Relaxed structures: C2/m TaSb2(001) on P63mc CdS(11-20)

8 cells of TaSb2(001) on 3 of CdS(11-20), with [010] along [1-100]; the film is strained by −1.0% and −2.1% in the plane and +1.1% along its normal. The learned potential PET-MAD placed the film on the substrate, for up to three pairs of terminations. DFT then relaxed up to 6 Å on each side of the interface, with the rest of the substrate held and the rest of the film rigid, and the same atoms of each slab alone.

The interface (54 Cd, 54 S, 64 Sb and 32 Ta atoms), relaxed in r2SCAN+rVV10:
204
Lattice="0 7.1867 0 -20.2823 0 0 0 0 44.8" pbc="T T F"
S -19.54 2.268 6.678
S -12.779 2.268 6.678
S -6.018 2.268 6.678
S -16.159 4.918 6.682
S -9.399 4.918 6.682
S -2.638 4.918 6.682
Cd -17.235 2.802 7.296
Cd -10.474 2.802 7.296
Cd -3.713 2.802 7.296
Cd -13.854 4.382 7.296
Cd -7.093 4.382 7.296
Cd -0.332 4.382 7.296
Cd -13.53 1.165 8.799
Cd -6.769 1.165 8.799
Cd -0.008 1.165 8.799
Cd -16.911 6.02 8.803
Cd -10.15 6.02 8.803
Cd -3.39 6.02 8.803
S -16.096 1.238 8.899
S -9.335 1.238 8.899
S -2.574 1.238 8.899
S -19.477 5.948 8.899
S -12.716 5.948 8.899
S -5.955 5.948 8.899
S -19.473 2.373 10.921
S -12.713 2.373 10.921
S -5.952 2.373 10.921
S -16.093 4.813 10.922
S -9.332 4.813 10.922
S -2.571 4.813 10.922
Cd -16.926 2.417 10.992
Cd -10.165 2.417 10.992
Cd -3.404 2.417 10.992
Cd -13.544 4.767 10.992
Cd -6.784 4.767 10.992
Cd -0.023 4.767 10.992
Cd -20.28 1.198 13.018
S -16.059 1.198 13.018
Cd -13.519 1.198 13.018
S -9.299 1.198 13.018
Cd -6.758 1.198 13.018
S -2.538 1.198 13.018
S -19.44 5.989 13.018
Cd -16.899 5.989 13.018
S -12.679 5.989 13.018
Cd -10.138 5.989 13.018
S -5.918 5.989 13.018
Cd -3.378 5.989 13.018
S -19.44 2.396 15.093
Cd -16.899 2.396 15.093
S -12.679 2.396 15.093
Cd -10.138 2.396 15.093
S -5.918 2.396 15.093
Cd -3.378 2.396 15.093
Cd -20.28 4.791 15.093
S -16.059 4.791 15.093
Cd -13.519 4.791 15.093
S -9.299 4.791 15.093
Cd -6.758 4.791 15.093
S -2.538 4.791 15.093
Cd -20.28 1.198 17.167
S -16.059 1.198 17.167
Cd -13.519 1.198 17.167
S -9.299 1.198 17.167
Cd -6.758 1.198 17.167
S -2.538 1.198 17.167
S -19.44 5.989 17.167
Cd -16.899 5.989 17.167
S -12.679 5.989 17.167
Cd -10.138 5.989 17.167
S -5.918 5.989 17.167
Cd -3.378 5.989 17.167
Cd -10.16 2.599 19.103
Cd -6.801 4.644 19.128
Cd -16.957 2.411 19.195
S -16.022 4.73 19.154
S -2.57 4.717 19.234
Cd -0.061 4.872 19.228
S -12.681 2.35 19.251
S -5.943 2.281 19.263
Cd -3.396 2.298 19.307
S -19.481 2.506 19.276
Cd -13.482 4.764 19.253
S -9.316 4.982 19.384
S -15.921 0.923 20.918
Cd -7.093 0.806 21.007
Cd -13.387 0.854 21.146
S -5.794 5.823 21.091
Cd -17.116 5.879 21.117
S -19.618 6.352 21.18
S -9.536 1.52 21.269
Cd -3.252 6.01 21.273
S -2.516 1.247 21.432
S -12.601 5.669 21.45
Cd -20.26 1.664 21.544
Cd -10.129 6.241 21.573
S -16.535 4.457 23.103
Cd -16.362 1.639 23.247
S -6.392 1.643 23.242
Cd -6.14 4.498 23.235
Cd -9.033 2.914 23.414
Cd -3.961 1.138 23.642
Cd -14.069 4.798 23.567
S -3.322 4.701 23.715
Cd -19.307 6.4 23.663
S -13.5 1.218 23.787
S -19.077 2.703 23.806
S -8.669 6.432 23.776
Ta -7.812 1.054 25.337
Ta -17.951 4.552 25.304
Ta -7.933 4.795 25.432
Ta -18.087 1.199 25.474
Ta -12.899 2.867 25.482
Ta -2.771 3.022 25.505
Ta -2.771 6.397 25.471
Ta -12.914 6.637 25.477
Sb -0.703 1.085 25.802
Sb -10.821 4.738 25.782
Sb -15.867 6.522 25.866
Sb -10.684 1.131 25.962
Sb -15.788 2.887 26.031
Sb -5.695 2.964 26.01
Sb -0.55 4.7 25.961
Sb -5.664 6.484 25.96
Sb -8.57 2.923 27.531
Sb -18.704 6.477 27.519
Sb -13.646 1.133 27.631
Sb -3.503 1.107 27.568
Sb -18.71 2.922 27.603
Sb -13.65 4.741 27.566
Sb -3.512 4.72 27.644
Sb -8.571 6.52 27.593
Ta -16.535 1.111 28.111
Ta -6.407 1.105 28.11
Ta -11.466 2.907 28.11
Ta -1.337 2.93 28.096
Ta -16.547 4.713 28.111
Ta -6.398 4.737 28.141
Ta -11.476 6.542 28.104
Ta -1.323 6.485 28.112
Sb -10.565 1.108 30.134
Sb -0.423 1.108 30.134
Sb -15.635 2.905 30.134
Sb -5.494 2.905 30.134
Sb -10.565 4.702 30.134
Sb -0.423 4.702 30.134
Sb -15.635 6.498 30.134
Sb -5.494 6.498 30.134
Sb -18.001 1.146 30.634
Sb -7.86 1.146 30.634
Sb -12.931 2.943 30.634
Sb -2.79 2.943 30.634
Sb -18.001 4.74 30.634
Sb -7.86 4.74 30.634
Sb -12.931 6.536 30.634
Sb -2.79 6.536 30.634
Ta -12.041 1.138 32.636
Ta -1.9 1.138 32.636
Ta -17.112 2.934 32.636
Ta -6.971 2.934 32.636
Ta -12.041 4.731 32.636
Ta -1.9 4.731 32.636
Ta -17.112 6.528 32.636
Ta -6.971 6.528 32.636
Sb -14.919 1.106 33.213
Sb -4.777 1.106 33.213
Sb -19.989 2.903 33.213
Sb -9.848 2.903 33.213
Sb -14.919 4.7 33.213
Sb -4.777 4.7 33.213
Sb -19.989 6.496 33.213
Sb -9.848 6.496 33.213
Sb -17.799 1.127 34.857
Sb -7.658 1.127 34.857
Sb -12.729 2.923 34.857
Sb -2.588 2.923 34.857
Sb -17.799 4.72 34.857
Sb -7.658 4.72 34.857
Sb -12.729 6.517 34.857
Sb -2.588 6.517 34.857
Ta -10.538 1.118 35.392
Ta -0.397 1.118 35.392
Ta -15.609 2.915 35.392
Ta -5.468 2.915 35.392
Ta -10.538 4.712 35.392
Ta -0.397 4.712 35.392
Ta -15.609 6.508 35.392
Ta -5.468 6.508 35.392
Sb -14.622 1.122 37.403
Sb -4.481 1.122 37.403
Sb -19.693 2.919 37.403
Sb -9.552 2.919 37.403
Sb -14.622 4.716 37.403
Sb -4.481 4.716 37.403
Sb -19.693 6.512 37.403
Sb -9.552 6.512 37.403
Sb -11.72 1.118 38.101
Sb -1.579 1.118 38.101
Sb -16.791 2.915 38.101
Sb -6.65 2.915 38.101
Sb -11.72 4.712 38.101
Sb -1.579 4.712 38.101
Sb -16.791 6.508 38.101
Sb -6.65 6.508 38.101

The strained slab of C2/m TaSb2(001) alone (64 Sb and 32 Ta atoms), relaxed in r2SCAN+rVV10:
96
Lattice="0 7.1867 0 -20.2823 0 0 0 0 25.6" pbc="T T F"
Sb -10.673 1.183 6.508
Sb -0.532 1.183 6.508
Sb -15.744 2.98 6.508
Sb -5.603 2.98 6.508
Sb -10.673 4.777 6.508
Sb -0.532 4.777 6.508
Sb -15.744 6.573 6.508
Sb -5.603 6.573 6.508
Ta -17.875 1.183 6.617
Ta -7.733 1.183 6.617
Ta -12.804 2.98 6.617
Ta -2.663 2.98 6.617
Ta -17.875 4.777 6.617
Ta -7.733 4.777 6.617
Ta -12.804 6.574 6.617
Ta -2.663 6.574 6.617
Sb -13.688 1.184 8.545
Sb -3.547 1.184 8.545
Sb -18.759 2.981 8.545
Sb -8.618 2.981 8.545
Sb -13.688 4.777 8.545
Sb -3.547 4.777 8.545
Sb -18.759 6.574 8.545
Sb -8.618 6.574 8.545
Ta -16.557 1.182 8.968
Ta -6.415 1.182 8.968
Ta -11.486 2.979 8.968
Ta -1.345 2.979 8.968
Ta -16.557 4.775 8.968
Ta -6.415 4.775 8.968
Ta -11.486 6.572 8.968
Ta -1.345 6.572 8.968
Sb -10.582 1.169 11.038
Sb -0.441 1.169 11.038
Sb -15.652 2.966 11.038
Sb -5.511 2.966 11.038
Sb -10.582 4.762 11.038
Sb -0.441 4.762 11.038
Sb -15.652 6.559 11.038
Sb -5.511 6.559 11.038
Sb -18.019 1.207 11.539
Sb -7.877 1.207 11.539
Sb -12.948 3.004 11.539
Sb -2.807 3.004 11.539
Sb -18.019 4.801 11.539
Sb -7.877 4.801 11.539
Sb -12.948 6.597 11.539
Sb -2.807 6.597 11.539
Ta -12.058 1.198 13.54
Ta -1.917 1.198 13.54
Ta -17.129 2.995 13.54
Ta -6.988 2.995 13.54
Ta -12.058 4.792 13.54
Ta -1.917 4.792 13.54
Ta -17.129 6.588 13.54
Ta -6.988 6.588 13.54
Sb -14.936 1.167 14.117
Sb -4.795 1.167 14.117
Sb -20.006 2.964 14.117
Sb -9.865 2.964 14.117
Sb -14.936 4.76 14.117
Sb -4.795 4.76 14.117
Sb -20.006 6.557 14.117
Sb -9.865 6.557 14.117
Sb -17.817 1.188 15.762
Sb -7.675 1.188 15.762
Sb -12.746 2.984 15.762
Sb -2.605 2.984 15.762
Sb -17.817 4.781 15.762
Sb -7.675 4.781 15.762
Sb -12.746 6.578 15.762
Sb -2.605 6.578 15.762
Ta -10.555 1.179 16.297
Ta -0.414 1.179 16.297
Ta -15.626 2.976 16.297
Ta -5.485 2.976 16.297
Ta -10.555 4.772 16.297
Ta -0.414 4.772 16.297
Ta -15.626 6.569 16.297
Ta -5.485 6.569 16.297
Sb -14.64 1.183 18.308
Sb -4.498 1.183 18.308
Sb -19.71 2.98 18.308
Sb -9.569 2.98 18.308
Sb -14.64 4.776 18.308
Sb -4.498 4.776 18.308
Sb -19.71 6.573 18.308
Sb -9.569 6.573 18.308
Sb -11.738 1.179 19.005
Sb -1.597 1.179 19.005
Sb -16.808 2.976 19.005
Sb -6.667 2.976 19.005
Sb -11.738 4.772 19.005
Sb -1.597 4.772 19.005
Sb -16.808 6.569 19.005
Sb -6.667 6.569 19.005

The interface (54 Cd, 54 S, 64 Sb and 32 Ta atoms), relaxed in r2SCAN+rVV10:
204
Lattice="0 7.1867 0 -20.2823 0 0 0 0 46.08" pbc="T T F"
S -19.54 2.268 6.679
S -12.779 2.268 6.679
S -6.018 2.268 6.679
S -16.159 4.918 6.683
S -9.399 4.918 6.683
S -2.638 4.918 6.683
Cd -17.235 2.802 7.298
Cd -10.474 2.802 7.298
Cd -3.713 2.802 7.298
Cd -13.854 4.382 7.297
Cd -7.093 4.382 7.297
Cd -0.332 4.382 7.297
Cd -13.53 1.165 8.801
Cd -6.769 1.165 8.801
Cd -0.008 1.165 8.801
Cd -16.911 6.02 8.804
Cd -10.15 6.02 8.804
Cd -3.39 6.02 8.804
S -16.096 1.238 8.901
S -9.335 1.238 8.901
S -2.574 1.238 8.901
S -19.477 5.948 8.9
S -12.716 5.948 8.9
S -5.955 5.948 8.9
S -19.473 2.373 10.922
S -12.713 2.373 10.922
S -5.952 2.373 10.922
S -16.093 4.813 10.924
S -9.332 4.813 10.924
S -2.571 4.813 10.924
Cd -16.926 2.417 10.994
Cd -10.165 2.417 10.994
Cd -3.404 2.417 10.994
Cd -13.544 4.767 10.994
Cd -6.784 4.767 10.994
Cd -0.023 4.767 10.994
Cd -20.28 1.198 13.02
S -16.059 1.198 13.02
Cd -13.519 1.198 13.02
S -9.299 1.198 13.02
Cd -6.758 1.198 13.02
S -2.538 1.198 13.02
S -19.44 5.989 13.02
Cd -16.899 5.989 13.02
S -12.679 5.989 13.02
Cd -10.138 5.989 13.02
S -5.918 5.989 13.02
Cd -3.378 5.989 13.02
S -19.44 2.396 15.094
Cd -16.899 2.396 15.094
S -12.679 2.396 15.094
Cd -10.138 2.396 15.094
S -5.918 2.396 15.094
Cd -3.378 2.396 15.094
Cd -20.28 4.791 15.094
S -16.059 4.791 15.094
Cd -13.519 4.791 15.094
S -9.299 4.791 15.094
Cd -6.758 4.791 15.094
S -2.538 4.791 15.094
Cd -20.28 1.198 17.169
S -16.059 1.198 17.169
Cd -13.519 1.198 17.169
S -9.299 1.198 17.169
Cd -6.758 1.198 17.169
S -2.538 1.198 17.169
S -19.44 5.989 17.169
Cd -16.899 5.989 17.169
S -12.679 5.989 17.169
Cd -10.138 5.989 17.169
S -5.918 5.989 17.169
Cd -3.378 5.989 17.169
Cd -16.924 2.479 19.153
Cd -10.153 2.474 19.199
S -12.693 2.565 19.158
S -2.551 4.622 19.158
Cd -6.783 4.708 19.153
Cd -0.011 4.713 19.199
S -19.45 2.317 19.294
S -5.994 2.303 19.312
Cd -3.459 2.269 19.254
S -16.135 4.885 19.312
Cd -13.6 4.918 19.254
S -9.309 4.87 19.294
S -2.558 0.854 21.141
S -12.7 6.334 21.142
S -15.941 1.312 21.191
S -5.8 5.877 21.19
Cd -6.956 0.958 21.275
S -9.45 1.32 21.347
S -19.59 5.867 21.346
Cd -17.097 6.231 21.275
Cd -0.043 1.127 21.408
Cd -13.389 1.578 21.385
Cd -3.248 5.611 21.384
Cd -10.185 6.06 21.408
Cd -16.938 2.877 22.801
Cd -6.798 4.312 22.801
S -12.582 3.179 23.218
S -2.44 4.011 23.218
Cd -3.695 1.558 23.268
Cd -13.837 5.634 23.271
S -6.204 1.988 23.458
S -19.3 2.164 23.455
Cd -10.088 2.638 23.484
Cd -20.227 4.55 23.484
S -9.16 5.024 23.455
S -16.346 5.202 23.459
Sb -2.431 0.1 25.316
Sb -12.569 7.094 25.315
Sb -17.165 1.754 25.473
Sb -8.238 1.803 25.507
Sb -18.378 5.389 25.507
Sb -7.024 5.439 25.473
Sb -13.664 3.391 25.575
Sb -3.523 3.802 25.574
Ta -12.442 1.719 27.42
Ta -2.292 1.872 27.426
Ta -12.432 5.323 27.426
Ta -2.3 5.475 27.421
Ta -7.396 0.059 27.509
Ta -17.507 3.643 27.521
Ta -7.367 3.551 27.52
Ta -17.536 7.135 27.509
Sb -5.167 1.805 27.946
Sb -10.249 3.554 27.886
Sb -0.107 3.638 27.886
Sb -15.307 5.388 27.946
Sb -0.097 0.04 27.953
Sb -15.299 1.753 27.967
Sb -5.158 5.44 27.967
Sb -10.239 7.153 27.955
Sb -2.977 0.046 29.593
Sb -18.209 1.793 29.619
Sb -13.122 3.558 29.591
Sb -2.981 3.637 29.591
Sb -8.068 5.4 29.619
Sb -13.118 7.149 29.593
Sb -8.065 1.806 29.672
Sb -18.206 5.389 29.672
Ta -5.882 0.017 30.145
Ta -10.943 1.782 30.142
Ta -16.024 3.579 30.131
Ta -5.883 3.614 30.132
Ta -0.802 5.41 30.141
Ta -16.023 7.174 30.145
Ta -0.807 1.816 30.15
Ta -10.947 5.374 30.151
Sb -15.113 1.787 32.159
Sb -4.972 1.787 32.159
Sb -20.183 3.583 32.159
Sb -10.042 3.583 32.159
Sb -15.113 5.38 32.159
Sb -4.972 5.38 32.159
Sb -20.183 7.177 32.159
Sb -10.042 7.177 32.159
Sb -17.479 0.028 32.66
Sb -7.338 0.028 32.66
Sb -12.408 1.825 32.66
Sb -2.267 1.825 32.66
Sb -17.479 3.622 32.66
Sb -7.338 3.622 32.66
Sb -12.408 5.418 32.66
Sb -2.267 5.418 32.66
Ta -11.507 0.018 34.659
Ta -1.366 0.018 34.659
Ta -16.578 1.814 34.659
Ta -6.436 1.814 34.659
Ta -11.507 3.611 34.659
Ta -1.366 3.611 34.659
Ta -16.578 5.408 34.659
Ta -6.436 5.408 34.659
Sb -14.365 0.017 35.194
Sb -4.223 0.017 35.194
Sb -19.435 1.814 35.194
Sb -9.294 1.814 35.194
Sb -14.365 3.61 35.194
Sb -4.223 3.61 35.194
Sb -19.435 5.407 35.194
Sb -9.294 5.407 35.194
Sb -17.312 0.018 36.924
Sb -7.171 0.018 36.924
Sb -12.242 1.814 36.924
Sb -2.101 1.814 36.924
Sb -17.312 3.611 36.924
Sb -7.171 3.611 36.924
Sb -12.242 5.408 36.924
Sb -2.101 5.408 36.924
Ta -20.152 0.016 37.335
Ta -10.011 0.016 37.335
Ta -15.082 1.812 37.335
Ta -4.94 1.812 37.335
Ta -20.152 3.609 37.335
Ta -10.011 3.609 37.335
Ta -15.082 5.406 37.335
Ta -4.94 5.406 37.335
Sb -14.838 0.019 39.433
Sb -4.697 0.019 39.433
Sb -19.909 1.815 39.433
Sb -9.768 1.815 39.433
Sb -14.838 3.612 39.433
Sb -4.697 3.612 39.433
Sb -19.909 5.409 39.433
Sb -9.768 5.409 39.433

The strained slab of C2/m TaSb2(001) alone (64 Sb and 32 Ta atoms), relaxed in r2SCAN+rVV10:
96
Lattice="0 7.1867 0 -20.2823 0 0 0 0 28" pbc="T T F"
Sb -11.951 3.558 7.05
Sb -1.811 3.558 7.05
Sb -18.582 1.839 7.076
Sb -8.441 1.839 7.076
Sb -17.024 5.436 7.051
Sb -6.883 5.436 7.051
Sb -13.508 7.157 7.075
Sb -3.368 7.157 7.075
Ta -17.585 0.126 8.994
Ta -7.444 0.126 8.994
Ta -12.514 1.684 8.993
Ta -2.373 1.684 8.993
Ta -17.515 3.501 8.992
Ta -7.374 3.501 8.992
Ta -12.445 5.495 8.991
Ta -2.304 5.495 8.992
Sb -10.257 0.013 9.511
Sb -0.116 0.013 9.511
Sb -15.327 1.795 9.51
Sb -5.186 1.795 9.511
Sb -10.211 3.595 9.465
Sb -0.07 3.595 9.465
Sb -15.281 5.401 9.465
Sb -5.14 5.401 9.465
Sb -13.159 3.604 11.111
Sb -3.018 3.604 11.111
Sb -18.23 5.392 11.111
Sb -8.089 5.392 11.111
Sb -18.228 1.812 11.215
Sb -8.087 1.812 11.215
Sb -13.158 7.186 11.215
Sb -3.017 7.185 11.215
Ta -16.055 0 11.65
Ta -5.914 0 11.65
Ta -10.984 1.808 11.651
Ta -0.843 1.808 11.651
Ta -16.057 3.603 11.669
Ta -5.915 3.603 11.669
Ta -10.987 5.391 11.668
Ta -0.846 5.391 11.668
Sb -15.149 1.79 13.683
Sb -5.008 1.79 13.683
Sb -20.22 3.587 13.683
Sb -10.078 3.587 13.683
Sb -15.149 5.383 13.683
Sb -5.008 5.383 13.683
Sb -20.22 7.18 13.683
Sb -10.078 7.18 13.683
Sb -17.515 0.031 14.183
Sb -7.374 0.031 14.183
Sb -12.445 1.828 14.183
Sb -2.304 1.828 14.183
Sb -17.515 3.625 14.183
Sb -7.374 3.625 14.183
Sb -12.445 5.421 14.183
Sb -2.304 5.421 14.183
Ta -11.543 0.021 16.182
Ta -1.402 0.021 16.182
Ta -16.614 1.817 16.182
Ta -6.473 1.817 16.182
Ta -11.543 3.614 16.182
Ta -1.402 3.614 16.182
Ta -16.614 5.411 16.182
Ta -6.473 5.411 16.182
Sb -14.401 0.02 16.718
Sb -4.26 0.02 16.718
Sb -19.471 1.817 16.718
Sb -9.33 1.817 16.718
Sb -14.401 3.613 16.718
Sb -4.26 3.613 16.718
Sb -19.471 5.41 16.718
Sb -9.33 5.41 16.718
Sb -17.349 0.021 18.448
Sb -7.207 0.021 18.448
Sb -12.278 1.817 18.448
Sb -2.137 1.817 18.448
Sb -17.349 3.614 18.448
Sb -7.207 3.614 18.448
Sb -12.278 5.411 18.448
Sb -2.137 5.411 18.448
Ta -20.188 0.019 18.858
Ta -10.047 0.019 18.858
Ta -15.118 1.815 18.858
Ta -4.977 1.815 18.858
Ta -20.188 3.612 18.858
Ta -10.047 3.612 18.858
Ta -15.118 5.409 18.858
Ta -4.977 5.409 18.858
Sb -14.875 0.022 20.957
Sb -4.734 0.022 20.957
Sb -19.945 1.818 20.957
Sb -9.804 1.818 20.957
Sb -14.875 3.615 20.957
Sb -4.734 3.615 20.957
Sb -19.945 5.412 20.957
Sb -9.804 5.412 20.957

The interface (54 Cd, 54 S, 64 Sb and 32 Ta atoms), relaxed in r2SCAN+rVV10:
204
Lattice="0 7.1867 0 -20.2823 0 0 0 0 46.08" pbc="T T F"
S -19.54 2.268 7.097
S -12.779 2.268 7.097
S -6.018 2.268 7.097
S -16.159 4.918 7.101
S -9.399 4.918 7.101
S -2.638 4.918 7.101
Cd -17.235 2.802 7.716
Cd -10.474 2.802 7.716
Cd -3.713 2.802 7.716
Cd -13.854 4.382 7.716
Cd -7.093 4.382 7.716
Cd -0.332 4.382 7.716
Cd -13.53 1.165 9.219
Cd -6.769 1.165 9.219
Cd -0.008 1.165 9.219
Cd -16.911 6.02 9.222
Cd -10.15 6.02 9.222
Cd -3.39 6.02 9.222
S -16.096 1.238 9.319
S -9.335 1.238 9.319
S -2.574 1.238 9.319
S -19.477 5.948 9.319
S -12.716 5.948 9.319
S -5.955 5.948 9.319
S -19.473 2.373 11.34
S -12.713 2.373 11.34
S -5.952 2.373 11.34
S -16.093 4.813 11.342
S -9.332 4.813 11.342
S -2.571 4.813 11.342
Cd -16.926 2.417 11.412
Cd -10.165 2.417 11.412
Cd -3.404 2.417 11.412
Cd -13.544 4.767 11.412
Cd -6.784 4.767 11.412
Cd -0.023 4.767 11.412
Cd -20.28 1.198 13.438
S -16.059 1.198 13.438
Cd -13.519 1.198 13.438
S -9.299 1.198 13.438
Cd -6.758 1.198 13.438
S -2.538 1.198 13.438
S -19.44 5.989 13.438
Cd -16.899 5.989 13.438
S -12.679 5.989 13.438
Cd -10.138 5.989 13.438
S -5.918 5.989 13.438
Cd -3.378 5.989 13.438
S -19.44 2.396 15.512
Cd -16.899 2.396 15.512
S -12.679 2.396 15.512
Cd -10.138 2.396 15.512
S -5.918 2.396 15.512
Cd -3.378 2.396 15.512
Cd -20.28 4.791 15.512
S -16.059 4.791 15.512
Cd -13.519 4.791 15.512
S -9.299 4.791 15.512
Cd -6.758 4.791 15.512
S -2.538 4.791 15.512
Cd -20.28 1.198 17.587
S -16.059 1.198 17.587
Cd -13.519 1.198 17.587
S -9.299 1.198 17.587
Cd -6.758 1.198 17.587
S -2.538 1.198 17.587
S -19.44 5.989 17.587
Cd -16.899 5.989 17.587
S -12.679 5.989 17.587
Cd -10.138 5.989 17.587
S -5.918 5.989 17.587
Cd -3.378 5.989 17.587
S -19.434 2.417 19.628
Cd -16.892 2.401 19.634
Cd -3.39 2.433 19.618
Cd -13.53 4.759 19.622
S -9.296 4.776 19.631
Cd -6.754 4.789 19.634
S -12.693 2.359 19.682
Cd -10.149 2.387 19.66
S -5.932 2.393 19.654
S -16.072 4.799 19.656
S -2.551 4.831 19.682
Cd -0.007 4.803 19.661
S -16.032 1.201 21.706
S -9.334 1.181 21.739
Cd -6.789 1.183 21.728
Cd -0.037 1.223 21.679
S -2.578 1.299 21.74
S -12.722 5.898 21.744
S -19.474 6.018 21.736
Cd -16.929 6.014 21.727
Cd -10.182 5.976 21.679
S -5.89 5.998 21.699
Cd -13.468 1.132 21.786
Cd -3.327 6.066 21.781
Cd -17.154 2.703 23.349
Cd -7.012 4.494 23.341
Cd -3.629 2.868 23.405
Cd -13.777 4.335 23.416
Cd -10.255 2.508 23.702
Cd -0.111 4.702 23.705
S -6.005 2.314 23.825
S -19.538 2.355 23.762
S -16.154 4.887 23.829
S -9.391 4.85 23.76
S -12.713 2.172 23.932
S -2.571 5.031 23.928
Sb -4.325 0.189 26.527
Sb -19.504 5.685 26.549
Sb -14.467 7.076 26.52
Sb -9.36 1.588 26.555
Sb -19.387 1.637 26.837
Sb -4.108 3.482 26.768
Sb -14.24 3.797 26.769
Sb -9.253 5.641 26.83
Sb -16.414 1.892 27.237
Sb -6.282 5.383 27.243
Sb -11.348 3.644 27.329
Sb -1.211 3.629 27.329
Sb -6.516 1.84 27.434
Sb -16.66 5.438 27.433
Sb -11.669 0.032 27.462
Sb -1.525 0.056 27.46
Ta -5.459 0.024 29.319
Ta -15.6 0.066 29.318
Ta -10.522 1.832 29.335
Ta -5.44 3.626 29.337
Ta -15.579 3.651 29.333
Ta -0.381 5.442 29.334
Ta -0.403 1.82 29.386
Ta -10.544 5.457 29.387
Sb -18.482 0.048 29.894
Sb -8.341 0.04 29.895
Sb -13.399 1.848 29.892
Sb -3.279 1.827 29.894
Sb -18.479 3.633 29.88
Sb -8.338 3.642 29.88
Sb -13.42 5.449 29.895
Sb -3.258 5.427 29.892
Sb -1.072 0.034 31.542
Sb -11.213 0.057 31.543
Sb -16.275 1.847 31.508
Sb -6.137 1.833 31.517
Sb -11.209 3.634 31.521
Sb -1.068 3.643 31.521
Sb -16.278 5.444 31.516
Sb -6.134 5.431 31.51
Ta -14.098 0.044 32.082
Ta -3.957 0.044 32.082
Ta -19.169 1.841 32.082
Ta -9.028 1.841 32.082
Ta -14.098 3.637 32.082
Ta -3.957 3.637 32.082
Ta -19.169 5.434 32.082
Ta -9.028 5.434 32.082
Sb -18.279 0.033 34.084
Sb -8.138 0.033 34.084
Sb -13.208 1.83 34.084
Sb -3.067 1.83 34.084
Sb -18.279 3.626 34.084
Sb -8.138 3.626 34.084
Sb -13.208 5.423 34.084
Sb -3.067 5.423 34.084
Sb -15.574 0.071 34.584
Sb -5.433 0.071 34.584
Sb -10.504 1.868 34.584
Sb -0.363 1.868 34.584
Sb -15.574 3.664 34.584
Sb -5.433 3.664 34.584
Sb -10.504 5.461 34.584
Sb -0.363 5.461 34.584
Ta -19.746 0.06 36.618
Ta -9.605 0.06 36.618
Ta -14.676 1.856 36.618
Ta -4.534 1.856 36.618
Ta -19.746 3.653 36.618
Ta -9.605 3.653 36.618
Ta -14.676 5.45 36.618
Ta -4.534 5.45 36.618
Sb -12.45 0.06 37.056
Sb -2.308 0.06 37.056
Sb -17.52 1.857 37.056
Sb -7.379 1.857 37.056
Sb -12.45 3.654 37.056
Sb -2.308 3.654 37.056
Sb -17.52 5.45 37.056
Sb -7.379 5.45 37.056
Ta -18.349 0.062 39.011
Sb -15.415 0.06 39.027
Ta -8.208 0.062 39.011
Sb -5.274 0.06 39.027
Ta -13.278 1.859 39.011
Sb -10.345 1.857 39.027
Ta -3.137 1.859 39.011
Sb -0.204 1.857 39.027
Ta -18.349 3.655 39.011
Sb -15.415 3.654 39.027
Ta -8.208 3.655 39.011
Sb -5.274 3.654 39.027
Ta -13.278 5.452 39.011
Sb -10.345 5.45 39.027
Ta -3.137 5.452 39.011
Sb -0.204 5.45 39.027

The strained slab of C2/m TaSb2(001) alone (64 Sb and 32 Ta atoms), relaxed in r2SCAN+rVV10:
96
Lattice="0 7.1867 0 -20.2823 0 0 0 0 25.6" pbc="T T F"
Sb -14.444 0.047 6.602
Sb -4.303 0.047 6.602
Sb -19.514 1.843 6.602
Sb -9.373 1.843 6.602
Sb -14.444 3.64 6.602
Sb -4.303 3.64 6.602
Sb -19.514 5.437 6.602
Sb -9.373 5.437 6.602
Sb -11.553 0.046 7.359
Sb -1.412 0.046 7.359
Sb -16.624 1.843 7.359
Sb -6.483 1.843 7.359
Sb -11.553 3.639 7.359
Sb -1.412 3.639 7.359
Sb -16.624 5.436 7.359
Sb -6.483 5.436 7.359
Ta -15.61 0.046 9.305
Ta -5.469 0.046 9.305
Ta -10.54 1.843 9.305
Ta -0.399 1.843 9.305
Ta -15.61 3.639 9.305
Ta -5.469 3.639 9.305
Ta -10.54 5.436 9.305
Ta -0.399 5.436 9.305
Sb -18.491 0.045 9.866
Sb -8.35 0.045 9.866
Sb -13.42 1.842 9.866
Sb -3.279 1.842 9.866
Sb -18.491 3.639 9.866
Sb -8.35 3.639 9.866
Sb -13.42 5.436 9.866
Sb -3.279 5.436 9.866
Sb -11.217 0.047 11.491
Sb -1.075 0.047 11.491
Sb -16.287 1.843 11.491
Sb -6.146 1.843 11.491
Sb -11.217 3.64 11.491
Sb -1.075 3.64 11.491
Sb -16.287 5.437 11.491
Sb -6.146 5.437 11.491
Ta -14.106 0.045 12.053
Ta -3.965 0.045 12.053
Ta -19.176 1.842 12.053
Ta -9.035 1.842 12.053
Ta -14.106 3.638 12.053
Ta -3.965 3.638 12.053
Ta -19.176 5.435 12.053
Ta -9.035 5.435 12.053
Sb -18.286 0.034 14.054
Sb -8.145 0.034 14.054
Sb -13.216 1.831 14.054
Sb -3.075 1.831 14.054
Sb -18.286 3.627 14.054
Sb -8.145 3.627 14.054
Sb -13.216 5.424 14.054
Sb -3.075 5.424 14.054
Sb -15.582 0.072 14.555
Sb -5.441 0.072 14.555
Sb -10.511 1.869 14.555
Sb -0.37 1.869 14.555
Sb -15.582 3.666 14.555
Sb -5.441 3.666 14.555
Sb -10.511 5.462 14.555
Sb -0.37 5.462 14.555
Ta -19.753 0.061 16.589
Ta -9.612 0.061 16.589
Ta -14.683 1.857 16.589
Ta -4.542 1.857 16.589
Ta -19.753 3.654 16.589
Ta -9.612 3.654 16.589
Ta -14.683 5.451 16.589
Ta -4.542 5.451 16.589
Sb -12.457 0.061 17.027
Sb -2.316 0.061 17.027
Sb -17.527 1.858 17.027
Sb -7.386 1.858 17.027
Sb -12.457 3.655 17.027
Sb -2.316 3.655 17.027
Sb -17.527 5.452 17.027
Sb -7.386 5.452 17.027
Ta -18.356 0.063 18.982
Sb -15.423 0.061 18.998
Ta -8.215 0.063 18.982
Sb -5.282 0.061 18.998
Ta -13.286 1.86 18.982
Sb -10.352 1.858 18.998
Ta -3.145 1.86 18.982
Sb -0.211 1.858 18.998
Ta -18.356 3.657 18.982
Sb -15.423 3.655 18.998
Ta -8.215 3.657 18.982
Sb -5.282 3.655 18.998
Ta -13.286 5.453 18.982
Sb -10.352 5.451 18.998
Ta -3.145 5.453 18.982
Sb -0.211 5.451 18.998
